Relaxed point defects in URh2Si2 (I4/mmm)

Each is one defect in a periodic cell, named by the atoms that it adds and removes. Nearby atoms may have rearranged, and its site needn't be the most stable one. Unless it was free, the lattice is the bulk crystal's, which may come from another functional.

One interstitial H atom (HRh8Si8U4, net moment 0.2 μB), relaxed in r2SCAN with the lattice free:
21
Lattice="4.0684 4.0682 0.0009 0 8.1363 0.0018 0 -20.3386 9.9863" pbc="T T T"
U 4.05 4.071 0.01
U 4.05 8.161 0.009
Si 2.011 2.045 1.213
Si 2.022 6.114 1.214
Rh 2.014 0.011 2.505
Rh 4.05 2.047 2.499
Rh 2.018 4.079 2.506
Rh 4.05 6.111 2.505
Si 4.05 0.011 3.791
Si 4.05 4.083 3.808
U 2.04 -6.1 4.968
U 1.992 -2.031 4.969
H 4.05 -1.753 5.818
Si 4.05 -8.059 6.203
Si 4.05 -4.113 6.207
Rh 2.014 -12.193 7.502
Rh 4.05 -10.169 7.534
Rh 2.019 -8.125 7.503
Rh 4.05 -6.088 7.529
Si 2.029 -14.228 8.804
Si 2.003 -10.16 8.805
